Relaxed structures from a DFT study of these cases:
- a 2-atom Rh cluster on β-Si3N4(10-10) with 4.5 NH2 and 4.5 NH per nm²
- a single Rh adatom on β-Si3N4(10-10) with 4.5 NH2 and 4.5 NH per nm²
- a 3-atom Rh cluster on β-Si3N4(10-10) with 4.5 NH2 and 4.5 NH per nm²
- a 4-atom Rh cluster on β-Si3N4(10-10) with 4.5 NH2 and 4.5 NH per nm²
- a 5-atom Rh cluster on β-Si3N4(10-10) with 4.5 NH2 and 4.5 NH per nm²
- a 6-atom Rh cluster on β-Si3N4(10-10) with 4.5 NH2 and 4.5 NH per nm²

They can include metastable forms and reference structures, such as a clean host or a free molecule. Learned potentials proposed many of the starting structures, and made any amorphous part.

A slab (H30N54Rh3Si36, net moment 1 μB), relaxed in r2SCAN+rVV10 with the first 48 atoms held:
123
Lattice="11.5584 0 0 -1.5723 11.451 0 0 0 27.6" pbc="T T F"
H 10.956 0.417 2
H 8.768 2.326 2
H 6.58 4.234 2
H 4.391 6.142 2
H 2.203 8.051 2
H 0.014 9.96 2
H 4.838 0.961 3.159
H 2.649 2.87 3.159
H 0.461 4.778 3.159
H 9.831 6.686 3.159
H 7.642 8.595 3.159
H 5.454 10.504 3.159
Si 10.872 0.317 3.477
Si 8.683 2.225 3.477
Si 6.495 4.134 3.477
Si 4.306 6.042 3.477
Si 2.118 7.951 3.477
Si -0.071 9.859 3.477
N 5.232 0.477 3.956
N 9.247 0.663 3.975
N 3.044 2.386 3.956
N 7.058 2.571 3.975
N 0.855 4.294 3.956
N 4.87 4.48 3.975
N 10.225 6.203 3.956
N 2.681 6.388 3.975
N 8.037 8.111 3.956
N 0.493 8.297 3.975
N 5.848 10.02 3.956
N 9.863 10.205 3.975
N 0.355 1.511 4.179
N 9.725 3.42 4.179
N 7.536 5.328 4.179
N 5.348 7.237 4.179
N 3.159 9.145 4.179
N 0.971 11.054 4.179
Si 1.998 1.186 4.629
Si -0.19 3.095 4.629
Si 9.18 5.004 4.629
Si 6.991 6.912 4.629
Si 4.803 8.82 4.629
Si 2.614 10.729 4.629
Si 6.138 1.516 4.997
Si 3.95 3.425 4.997
Si 1.761 5.333 4.997
Si -0.427 7.242 4.997
Si 8.943 9.15 4.997
Si 6.754 11.059 4.997
N 2.872 4.414 5.948
N 0.69 6.327 5.935
N 10.065 8.232 5.928
N 7.864 10.132 5.947
N 7.258 0.6 5.958
N 5.067 2.509 5.955
N 2.106 1.263 6.358
N -0.074 3.183 6.361
N 9.316 5.126 6.368
N 7.092 7.009 6.356
N 4.893 8.905 6.356
N 2.708 10.805 6.357
Si 3.221 0.342 7.32
Si 1.042 2.25 7.314
Si 10.402 4.16 7.308
Si 8.202 6.07 7.301
Si 6.013 7.987 7.31
Si 3.829 9.891 7.316
Si 10.186 8.387 7.638
Si 7.381 0.731 7.692
Si 5.191 2.639 7.688
Si 3.001 4.549 7.675
Si 0.831 6.461 7.65
Si 7.988 10.271 7.672
N 2.445 6.13 8.136
N 0.247 8.02 8.112
N 9.633 9.938 8.105
N 9.021 0.382 8.183
N 6.826 2.304 8.186
N 4.622 4.215 8.166
N 4.127 1.433 8.289
N 9.502 3.123 8.344
N 1.924 3.356 8.3
N 7.296 5.041 8.337
N -0.215 5.23 8.319
N 9.116 7.178 8.298
N 6.97 9.03 8.291
N 4.764 10.958 8.282
N 0.154 1.223 8.387
N 5.123 6.965 8.378
N 2.935 8.878 8.406
N 0.76 10.774 8.416
Si 10.075 1.579 8.877
Si 7.897 3.51 8.868
H 0.34 4.647 8.946
Si 5.686 5.392 8.873
Si 3.499 7.295 8.88
H 8.465 7.637 8.937
Si 1.293 9.184 8.884
Si -0.892 11.097 8.867
H 2.182 2.991 9.207
H 4.228 1.181 9.261
H 6.694 9.111 9.261
H 4.683 10.852 9.283
Rh 10.296 6.371 9.936
N 1.115 8.838 10.538
N -1.22 10.873 10.538
N 9.905 1.566 10.588
N 7.843 3.412 10.616
N 5.702 5.158 10.568
N 3.455 6.996 10.57
H 10.161 9.908 10.813
H 8.225 2.517 10.934
H 6.887 3.558 10.945
H 0.286 8.326 10.863
H 10.325 0.742 11.008
H 10.274 2.4 11.043
H 4.828 5.384 11.028
H 6.49 5.604 11.047
H 2.548 7.18 10.985
H 4.167 7.466 11.117
H -0.61 11.303 11.22
H 1.521 9.404 11.266
Rh 8.982 5.038 11.491
Rh 9.498 7.302 11.992

A slab (H30N54Rh3Si36, net moment 3 μB), relaxed in r2SCAN+rVV10 with the first 48 atoms held:
123
Lattice="11.5584 0 0 -1.5723 11.451 0 0 0 27.6" pbc="T T F"
H 10.956 0.417 2
H 8.768 2.326 2
H 6.58 4.234 2
H 4.391 6.142 2
H 2.203 8.051 2
H 0.014 9.96 2
H 4.838 0.961 3.159
H 2.649 2.87 3.159
H 0.461 4.778 3.159
H 9.831 6.686 3.159
H 7.642 8.595 3.159
H 5.454 10.504 3.159
Si 10.872 0.317 3.477
Si 8.683 2.225 3.477
Si 6.495 4.134 3.477
Si 4.306 6.042 3.477
Si 2.118 7.951 3.477
Si -0.071 9.859 3.477
N 5.232 0.477 3.956
N 9.247 0.663 3.975
N 3.044 2.386 3.956
N 7.058 2.571 3.975
N 0.855 4.294 3.956
N 4.87 4.48 3.975
N 10.225 6.203 3.956
N 2.681 6.388 3.975
N 8.037 8.111 3.956
N 0.493 8.297 3.975
N 5.848 10.02 3.956
N 9.863 10.205 3.975
N 0.355 1.511 4.179
N 9.725 3.42 4.179
N 7.536 5.328 4.179
N 5.348 7.237 4.179
N 3.159 9.145 4.179
N 0.971 11.054 4.179
Si 1.998 1.186 4.629
Si -0.19 3.095 4.629
Si 9.18 5.004 4.629
Si 6.991 6.912 4.629
Si 4.803 8.82 4.629
Si 2.614 10.729 4.629
Si 6.138 1.516 4.997
Si 3.95 3.425 4.997
Si 1.761 5.333 4.997
Si -0.427 7.242 4.997
Si 8.943 9.15 4.997
Si 6.754 11.059 4.997
N 7.255 0.595 5.942
N 5.052 2.502 5.941
N 0.687 6.329 5.95
N 10.057 8.23 5.941
N 7.865 10.127 5.927
N 2.875 4.42 5.95
N 2.114 1.272 6.357
N -0.079 3.174 6.366
N 9.3 5.086 6.365
N 7.122 7.01 6.368
N 4.944 8.935 6.364
N 2.713 10.809 6.353
Si 3.238 0.358 7.315
Si 1.059 2.265 7.314
Si 10.426 4.179 7.321
Si 8.232 6.075 7.317
Si 6.039 7.996 7.316
Si 3.845 9.899 7.303
Si 8.012 10.286 7.636
Si 7.392 0.749 7.678
Si 5.184 2.646 7.664
Si 3.005 4.561 7.68
Si 0.822 6.468 7.678
Si 10.195 8.364 7.657
N 9.074 0.428 8.021
N 6.837 2.344 8.072
N 9.635 9.938 8.108
N 4.64 4.223 8.156
N 2.45 6.135 8.16
N 0.256 8.042 8.158
N 4.165 1.421 8.292
N 1.954 3.35 8.3
N -0.238 5.265 8.307
N 9.131 7.169 8.313
N 2.944 8.864 8.347
N 7 9.049 8.349
N 4.787 10.961 8.28
N 0.175 1.234 8.401
N 9.536 3.162 8.427
N 7.351 5.053 8.408
N 5.148 6.956 8.36
N 0.764 10.786 8.39
Si 10.082 1.571 8.813
Si 7.882 3.461 8.849
Si -0.871 11.094 8.839
Si 5.708 5.39 8.867
Si 3.525 7.307 8.869
H 7.63 8.425 8.862
Si 1.334 9.21 8.865
H 9.517 6.708 9.128
H 2.203 2.987 9.21
H 0.088 4.849 9.17
H 4.361 11.205 9.197
H 4.281 1.179 9.274
Rh 5.871 9.938 10.133
N -1.118 10.832 10.523
N 9.887 1.408 10.555
N 7.718 3.162 10.583
N 5.675 5.155 10.576
N 3.51 7.056 10.57
N 1.334 8.961 10.566
Rh 7.791 0.983 10.834
H 10.435 0.623 10.906
H 6.804 3.507 10.894
H 9.846 10.086 10.851
H 4.761 5.388 10.959
H 2.595 7.243 10.966
H 4.167 7.682 11.041
H 0.46 9.123 11.043
H 2.081 9.464 11.045
H 10.193 2.233 11.063
H 6.345 5.742 11.064
H 8.408 3.649 11.15
H -0.487 11.169 11.233
Rh 4.482 11.098 11.696

A slab (H30N54Rh3Si36, net moment 3 μB), relaxed in r2SCAN+rVV10 with the first 48 atoms held:
123
Lattice="11.5584 0 0 -1.5723 11.451 0 0 0 27.6" pbc="T T F"
H 10.956 0.417 2
H 8.768 2.326 2
H 6.58 4.234 2
H 4.391 6.142 2
H 2.203 8.051 2
H 0.014 9.96 2
H 4.838 0.961 3.159
H 2.649 2.87 3.159
H 0.461 4.778 3.159
H 9.831 6.686 3.159
H 7.642 8.595 3.159
H 5.454 10.504 3.159
Si 10.872 0.317 3.477
Si 8.683 2.225 3.477
Si 6.495 4.134 3.477
Si 4.306 6.042 3.477
Si 2.118 7.951 3.477
Si -0.071 9.859 3.477
N 5.232 0.477 3.956
N 9.247 0.663 3.975
N 3.044 2.386 3.956
N 7.058 2.571 3.975
N 0.855 4.294 3.956
N 4.87 4.48 3.975
N 10.225 6.203 3.956
N 2.681 6.388 3.975
N 8.037 8.111 3.956
N 0.493 8.297 3.975
N 5.848 10.02 3.956
N 9.863 10.205 3.975
N 0.355 1.511 4.179
N 9.725 3.42 4.179
N 7.536 5.328 4.179
N 5.348 7.237 4.179
N 3.159 9.145 4.179
N 0.971 11.054 4.179
Si 1.998 1.186 4.629
Si -0.19 3.095 4.629
Si 9.18 5.004 4.629
Si 6.991 6.912 4.629
Si 4.803 8.82 4.629
Si 2.614 10.729 4.629
Si 6.138 1.516 4.997
Si 3.95 3.425 4.997
Si 1.761 5.333 4.997
Si -0.427 7.242 4.997
Si 8.943 9.15 4.997
Si 6.754 11.059 4.997
N 2.871 4.412 5.95
N 0.683 6.318 5.948
N 10.059 8.229 5.923
N 7.863 10.133 5.938
N 7.261 0.603 5.96
N 5.074 2.505 5.958
N 2.091 1.261 6.359
N -0.085 3.17 6.355
N 9.298 5.089 6.35
N 7.127 7.054 6.359
N 4.915 8.935 6.363
N 2.705 10.819 6.359
Si 3.213 0.35 7.323
Si 1.033 2.252 7.317
Si 10.417 4.165 7.304
Si 8.203 6.065 7.274
Si 6.022 7.99 7.314
Si 3.826 9.901 7.315
Si 10.197 8.376 7.631
Si 7.381 0.735 7.693
Si 5.191 2.641 7.693
Si 2.99 4.551 7.68
Si 0.814 6.456 7.674
Si 8.003 10.278 7.654
N 9.642 9.944 8.045
N 4.616 4.209 8.149
N 0.249 8.035 8.123
N 9.023 0.382 8.16
N 6.832 2.299 8.226
N 2.435 6.13 8.171
N 4.161 1.405 8.289
N 1.939 3.339 8.282
N 7.281 5.025 8.277
N -0.264 5.266 8.287
N 5.105 6.949 8.323
N 9.153 7.132 8.281
N 4.792 10.934 8.305
N 0.15 1.233 8.414
N 9.521 3.137 8.367
N 2.925 8.884 8.387
N 6.966 9.05 8.359
N 0.752 10.792 8.431
Si 5.682 5.39 8.846
Si 10.064 1.574 8.871
Si 7.905 3.528 8.861
H 9.715 6.548 8.914
Si 3.505 7.308 8.881
Si 1.293 9.195 8.873
Si -0.908 11.086 8.862
H 6.311 9.522 8.982
H 4.407 11.111 9.223
H 3.938 1.43 9.274
H 1.886 3.218 9.282
H -0.182 5.031 9.269
Rh 7.978 7.749 9.951
N 5.608 5.092 10.531
N 1.175 8.836 10.548
N -1.255 10.764 10.499
N 9.816 1.506 10.579
N 7.97 3.679 10.608
N 3.543 7.103 10.579
H 9.797 9.913 10.743
H 4.666 5.174 10.898
H 0.252 8.607 10.896
H 9.975 0.576 10.953
H 8.427 2.862 11.016
H 7.022 3.786 10.977
H 4.388 7.412 11.044
H 10.413 2.139 11.102
H 6.227 5.703 11.082
H 2.716 7.433 11.059
H 1.64 9.446 11.207
Rh 8.678 5.678 11.323
H -0.728 11.126 11.277
Rh 8.043 7.729 12.276

A slab (H30N54Rh3Si36, net moment 3 μB), relaxed in r2SCAN+rVV10 with the first 48 atoms held:
123
Lattice="11.5584 0 0 -1.5723 11.451 0 0 0 27.6" pbc="T T F"
H 10.956 0.417 2
H 8.768 2.326 2
H 6.58 4.234 2
H 4.391 6.142 2
H 2.203 8.051 2
H 0.014 9.96 2
H 4.838 0.961 3.159
H 2.649 2.87 3.159
H 0.461 4.778 3.159
H 9.831 6.686 3.159
H 7.642 8.595 3.159
H 5.454 10.504 3.159
Si 10.872 0.317 3.477
Si 8.683 2.225 3.477
Si 6.495 4.134 3.477
Si 4.306 6.042 3.477
Si 2.118 7.951 3.477
Si -0.071 9.859 3.477
N 5.232 0.477 3.956
N 9.247 0.663 3.975
N 3.044 2.386 3.956
N 7.058 2.571 3.975
N 0.855 4.294 3.956
N 4.87 4.48 3.975
N 10.225 6.203 3.956
N 2.681 6.388 3.975
N 8.037 8.111 3.956
N 0.493 8.297 3.975
N 5.848 10.02 3.956
N 9.863 10.205 3.975
N 0.355 1.511 4.179
N 9.725 3.42 4.179
N 7.536 5.328 4.179
N 5.348 7.237 4.179
N 3.159 9.145 4.179
N 0.971 11.054 4.179
Si 1.998 1.186 4.629
Si -0.19 3.095 4.629
Si 9.18 5.004 4.629
Si 6.991 6.912 4.629
Si 4.803 8.82 4.629
Si 2.614 10.729 4.629
Si 6.138 1.516 4.997
Si 3.95 3.425 4.997
Si 1.761 5.333 4.997
Si -0.427 7.242 4.997
Si 8.943 9.15 4.997
Si 6.754 11.059 4.997
N 5.067 2.507 5.949
N 2.874 4.407 5.936
N 0.683 6.306 5.927
N 10.045 8.222 5.922
N 7.861 10.137 5.942
N 7.259 0.606 5.953
N 2.104 1.255 6.367
N -0.063 3.195 6.369
N 9.327 5.138 6.374
N 7.105 7.02 6.367
N 4.918 8.914 6.352
N 2.711 10.81 6.358
Si 3.213 0.323 7.335
Si 1.048 2.256 7.315
Si 10.441 4.208 7.321
Si 8.243 6.111 7.315
Si 6.03 8.001 7.316
Si 3.847 9.9 7.302
Si 0.846 6.529 7.642
Si 10.255 8.416 7.634
Si 7.384 0.747 7.68
Si 5.188 2.627 7.673
Si 3.003 4.546 7.651
Si 7.997 10.289 7.658
N 0.356 8.145 7.93
N 4.631 4.205 8.143
N 2.474 6.123 8.096
N 9.638 9.975 8.075
N 9.02 0.411 8.166
N 6.825 2.321 8.18
N 4.132 1.426 8.297
N 1.941 3.354 8.307
N -0.186 5.284 8.338
N 9.186 7.191 8.323
N 6.985 9.048 8.3
N 4.774 10.979 8.273
N 0.162 1.24 8.409
N 9.527 3.165 8.364
N 7.32 5.08 8.364
N 5.14 6.978 8.411
N 2.997 8.88 8.378
N 0.764 10.782 8.456
Si 5.679 5.392 8.837
Si 3.477 7.313 8.824
Si -0.866 11.092 8.844
Si 10.088 1.591 8.855
Si 7.9 3.512 8.851
H 0.395 4.71 8.949
H 8.535 7.683 8.937
Si 1.381 9.213 9.039
H 2.299 2.908 9.142
H 4.315 1.087 9.231
H 6.639 9.195 9.238
H 4.624 10.913 9.269
Rh 10.428 6.554 10.155
N 5.437 5.19 10.532
N 10.04 1.383 10.578
N 7.884 3.296 10.567
N 3.163 7.138 10.561
N -1.092 10.848 10.589
N 2.125 9.833 10.747
Rh 1.149 7.953 10.822
H 9.118 1.611 10.944
H 5.033 4.337 10.881
H 3.261 6.173 10.855
H 3.125 9.8 10.921
H 9.597 11.325 10.876
H 10.688 2.008 11.049
H 6.977 3.394 10.998
H 8.523 3.927 11.048
Rh -1.123 8.736 11.08
H -0.345 11.267 11.139
H 6.058 5.613 11.206
H 3.801 7.663 11.155
H 1.7 10.476 11.402

A slab (H30N54Rh3Si36, net moment 3 μB), relaxed in r2SCAN+rVV10 with the first 48 atoms held:
123
Lattice="11.5584 0 0 -1.5723 11.451 0 0 0 27.6" pbc="T T F"
H 10.956 0.417 2
H 8.768 2.326 2
H 6.58 4.234 2
H 4.391 6.142 2
H 2.203 8.051 2
H 0.014 9.96 2
H 4.838 0.961 3.159
H 2.649 2.87 3.159
H 0.461 4.778 3.159
H 9.831 6.686 3.159
H 7.642 8.595 3.159
H 5.454 10.504 3.159
Si 10.872 0.317 3.477
Si 8.683 2.225 3.477
Si 6.495 4.134 3.477
Si 4.306 6.042 3.477
Si 2.118 7.951 3.477
Si -0.071 9.859 3.477
N 5.232 0.477 3.956
N 9.247 0.663 3.975
N 3.044 2.386 3.956
N 7.058 2.571 3.975
N 0.855 4.294 3.956
N 4.87 4.48 3.975
N 10.225 6.203 3.956
N 2.681 6.388 3.975
N 8.037 8.111 3.956
N 0.493 8.297 3.975
N 5.848 10.02 3.956
N 9.863 10.205 3.975
N 0.355 1.511 4.179
N 9.725 3.42 4.179
N 7.536 5.328 4.179
N 5.348 7.237 4.179
N 3.159 9.145 4.179
N 0.971 11.054 4.179
Si 1.998 1.186 4.629
Si -0.19 3.095 4.629
Si 9.18 5.004 4.629
Si 6.991 6.912 4.629
Si 4.803 8.82 4.629
Si 2.614 10.729 4.629
Si 6.138 1.516 4.997
Si 3.95 3.425 4.997
Si 1.761 5.333 4.997
Si -0.427 7.242 4.997
Si 8.943 9.15 4.997
Si 6.754 11.059 4.997
N 7.259 0.601 5.947
N 2.876 4.405 5.942
N 0.682 6.306 5.928
N 10.045 8.224 5.923
N 7.863 10.134 5.935
N 5.07 2.506 5.954
N 2.089 1.254 6.369
N -0.071 3.197 6.37
N 9.323 5.14 6.375
N 7.103 7.026 6.367
N 4.918 8.93 6.352
N 2.704 10.818 6.358
Si 3.208 0.33 7.334
Si 1.041 2.262 7.319
Si 10.435 4.211 7.324
Si 8.239 6.115 7.315
Si 6.024 8.007 7.312
Si 3.838 9.905 7.302
Si 0.845 6.531 7.643
Si 10.254 8.42 7.634
Si 7.999 10.28 7.647
Si 7.377 0.737 7.669
Si 5.195 2.635 7.682
Si 3.014 4.548 7.661
N 0.353 8.148 7.929
N 9.015 0.396 8.137
N 2.47 6.123 8.099
N 9.64 9.984 8.074
N 6.838 2.307 8.182
N 4.648 4.213 8.16
N 4.142 1.426 8.286
N 1.94 3.359 8.303
N -0.198 5.293 8.343
N 9.177 7.202 8.322
N 6.987 9.047 8.302
N 4.778 10.968 8.285
N 0.143 1.258 8.425
N 9.52 3.168 8.373
N 7.319 5.088 8.367
N 5.122 6.996 8.398
N 2.979 8.889 8.371
N 0.756 10.796 8.46
Si 10.054 1.587 8.83
Si 3.464 7.325 8.823
Si -0.874 11.108 8.849
Si 7.88 3.527 8.854
Si 5.675 5.426 8.861
H 8.514 7.701 8.919
H 0.383 4.723 8.958
Si 1.368 9.221 9.04
H 2.199 2.991 9.208
H 6.553 9.278 9.185
H 4.407 11.098 9.216
H 4.127 1.252 9.282
Rh 10.413 6.572 10.146
N 9.875 1.325 10.54
N 7.66 3.491 10.567
N 5.431 5.353 10.569
N 3.159 7.149 10.56
N -1.071 10.888 10.599
N 2.121 9.831 10.746
Rh 1.144 7.952 10.819
H 9.038 0.856 10.851
H 3.323 6.189 10.855
H 3.124 9.804 10.901
H 9.66 11.417 10.906
H 7.818 2.615 11.039
H 5.812 4.498 10.962
H 8.157 4.228 11.061
H 5.867 6.122 11.067
H 3.769 7.711 11.148
Rh -1.129 8.753 11.062
H -0.283 11.264 11.118
H 10.118 2.073 11.177
H 1.704 10.463 11.416

A slab (H30N54Rh3Si36, net moment 3 μB), relaxed in r2SCAN+rVV10 with the first 48 atoms held:
123
Lattice="11.5584 0 0 -1.5723 11.451 0 0 0 27.6" pbc="T T F"
H 10.956 0.417 2
H 8.768 2.326 2
H 6.58 4.234 2
H 4.391 6.142 2
H 2.203 8.051 2
H 0.014 9.96 2
H 4.838 0.961 3.159
H 2.649 2.87 3.159
H 0.461 4.778 3.159
H 9.831 6.686 3.159
H 7.642 8.595 3.159
H 5.454 10.504 3.159
Si 10.872 0.317 3.477
Si 8.683 2.225 3.477
Si 6.495 4.134 3.477
Si 4.306 6.042 3.477
Si 2.118 7.951 3.477
Si -0.071 9.859 3.477
N 5.232 0.477 3.956
N 9.247 0.663 3.975
N 3.044 2.386 3.956
N 7.058 2.571 3.975
N 0.855 4.294 3.956
N 4.87 4.48 3.975
N 10.225 6.203 3.956
N 2.681 6.388 3.975
N 8.037 8.111 3.956
N 0.493 8.297 3.975
N 5.848 10.02 3.956
N 9.863 10.205 3.975
N 0.355 1.511 4.179
N 9.725 3.42 4.179
N 7.536 5.328 4.179
N 5.348 7.237 4.179
N 3.159 9.145 4.179
N 0.971 11.054 4.179
Si 1.998 1.186 4.629
Si -0.19 3.095 4.629
Si 9.18 5.004 4.629
Si 6.991 6.912 4.629
Si 4.803 8.82 4.629
Si 2.614 10.729 4.629
Si 6.138 1.516 4.997
Si 3.95 3.425 4.997
Si 1.761 5.333 4.997
Si -0.427 7.242 4.997
Si 8.943 9.15 4.997
Si 6.754 11.059 4.997
N 5.064 2.499 5.945
N 10.055 8.232 5.947
N 7.262 0.604 5.96
N 2.879 4.422 5.951
N 0.697 6.326 5.95
N 7.874 10.152 5.96
N 2.111 1.266 6.346
N -0.089 3.177 6.343
N 9.279 5.097 6.348
N 7.104 7.004 6.358
N 4.916 8.909 6.36
N 2.732 10.824 6.357
Si 3.236 0.362 7.311
Si 1.045 2.261 7.284
Si 10.406 4.177 7.285
Si 8.224 6.088 7.312
Si 6.047 8.001 7.311
Si 3.856 9.914 7.311
Si 7.391 0.738 7.695
Si 5.189 2.631 7.671
Si 2.993 4.51 7.681
Si 0.781 6.438 7.678
Si 10.176 8.358 7.673
Si 8.001 10.282 7.697
N 4.637 4.211 8.123
N 0.259 8.022 8.131
N 9.029 0.411 8.222
N 6.823 2.316 8.161
N 2.424 6.09 8.231
N 9.639 9.931 8.168
N 0.146 1.224 8.329
N 4.152 1.426 8.28
N 9.495 3.154 8.332
N 1.955 3.307 8.267
N -0.267 5.244 8.274
N 9.129 7.156 8.304
N 6.955 9.064 8.301
N 4.78 10.968 8.287
N 7.323 5.068 8.391
N 5.139 6.956 8.378
N 2.939 8.875 8.377
N 0.768 10.784 8.388
Si 10.11 1.629 8.842
Si 7.885 3.489 8.849
Si 5.684 5.367 8.845
Si 3.521 7.324 8.828
Si 1.288 9.204 8.844
Si -0.875 11.129 8.849
H 9.425 6.754 9.184
H 7.211 8.689 9.204
H 3.964 1.421 9.272
H 1.758 3.307 9.277
H -0.136 4.969 9.261
H 4.877 10.715 9.259
N 5.517 5.079 10.531
Rh 1.927 5.492 10.495
N 1.038 8.996 10.532
N 10.262 1.795 10.586
N 7.877 3.261 10.564
N 3.361 7.134 10.576
N -1.088 11.089 10.565
H 4.619 4.776 10.898
H 0.847 8.068 10.901
H 10.627 0.934 10.996
H 9.362 2.041 11
H 6.953 3.359 10.965
H 4.208 6.84 11.046
H 2.947 7.928 11.049
H -0.858 10.188 10.967
H 1.019 0.351 11.057
Rh 0.162 3.428 11.138
H 8.507 3.885 11.061
H 6.101 5.512 11.229
H 1.404 9.626 11.229
Rh 1.379 4.686 12.6

A slab (H30N54Rh3Si36, net moment 3 μB), relaxed in r2SCAN+rVV10 with the first 48 atoms held:
123
Lattice="11.5584 0 0 -1.5723 11.451 0 0 0 27.6" pbc="T T F"
H 10.956 0.417 2
H 8.768 2.326 2
H 6.58 4.234 2
H 4.391 6.142 2
H 2.203 8.051 2
H 0.014 9.96 2
H 4.838 0.961 3.159
H 2.649 2.87 3.159
H 0.461 4.778 3.159
H 9.831 6.686 3.159
H 7.642 8.595 3.159
H 5.454 10.504 3.159
Si 10.872 0.317 3.477
Si 8.683 2.225 3.477
Si 6.495 4.134 3.477
Si 4.306 6.042 3.477
Si 2.118 7.951 3.477
Si -0.071 9.859 3.477
N 5.232 0.477 3.956
N 9.247 0.663 3.975
N 3.044 2.386 3.956
N 7.058 2.571 3.975
N 0.855 4.294 3.956
N 4.87 4.48 3.975
N 10.225 6.203 3.956
N 2.681 6.388 3.975
N 8.037 8.111 3.956
N 0.493 8.297 3.975
N 5.848 10.02 3.956
N 9.863 10.205 3.975
N 0.355 1.511 4.179
N 9.725 3.42 4.179
N 7.536 5.328 4.179
N 5.348 7.237 4.179
N 3.159 9.145 4.179
N 0.971 11.054 4.179
Si 1.998 1.186 4.629
Si -0.19 3.095 4.629
Si 9.18 5.004 4.629
Si 6.991 6.912 4.629
Si 4.803 8.82 4.629
Si 2.614 10.729 4.629
Si 6.138 1.516 4.997
Si 3.95 3.425 4.997
Si 1.761 5.333 4.997
Si -0.427 7.242 4.997
Si 8.943 9.15 4.997
Si 6.754 11.059 4.997
N 2.873 4.415 5.947
N 0.686 6.32 5.934
N 10.064 8.233 5.921
N 7.864 10.132 5.947
N 7.258 0.6 5.956
N 5.067 2.509 5.953
N 2.11 1.266 6.36
N -0.07 3.188 6.363
N 9.318 5.128 6.369
N 7.091 7.007 6.357
N 4.895 8.905 6.357
N 2.712 10.807 6.359
Si 3.228 0.348 7.322
Si 1.047 2.255 7.314
Si 10.407 4.167 7.312
Si 8.208 6.078 7.302
Si 6.017 7.99 7.311
Si 3.835 9.895 7.319
Si 0.831 6.469 7.647
Si 10.197 8.396 7.627
Si 7.386 0.736 7.689
Si 5.195 2.645 7.685
Si 3.006 4.556 7.672
Si 7.993 10.274 7.671
N 2.447 6.137 8.132
N 0.263 8.037 8.074
N 9.641 9.945 8.104
N 9.027 0.387 8.176
N 6.832 2.312 8.179
N 4.628 4.222 8.16
N 4.132 1.441 8.29
N 9.508 3.126 8.348
N 1.928 3.364 8.301
N 7.308 5.051 8.349
N -0.216 5.239 8.334
N 9.13 7.193 8.281
N 6.97 9.04 8.286
N 4.766 10.968 8.282
N 0.161 1.229 8.39
N 5.13 6.97 8.386
N 2.945 8.885 8.418
N 0.77 10.782 8.425
Si 10.08 1.581 8.873
Si 7.903 3.512 8.869
H 0.362 4.648 8.934
Si 5.693 5.395 8.875
Si 3.504 7.298 8.881
Si 1.296 9.184 8.873
Si -0.884 11.103 8.867
H 8.509 7.629 8.967
H 2.194 2.993 9.204
H 4.256 1.171 9.255
H 6.761 9.054 9.276
H 4.736 10.818 9.28
Rh 10.149 6.245 9.954
N 1.081 8.799 10.518
N -1.212 10.878 10.54
N 9.904 1.551 10.585
N 7.84 3.373 10.621
N 5.702 5.143 10.568
N 3.454 6.988 10.57
H 0.249 8.276 10.8
H 10.173 9.914 10.815
H 8.208 2.462 10.911
H 6.881 3.52 10.943
H 10.325 0.72 10.992
H 10.282 2.376 11.047
H 4.821 5.354 11.021
H 2.544 7.166 10.979
H 6.474 5.604 11.058
H 4.161 7.457 11.124
H -0.606 11.313 11.222
H 1.448 9.357 11.273
Rh 8.966 4.929 11.595
Rh 9.174 7.283 11.863
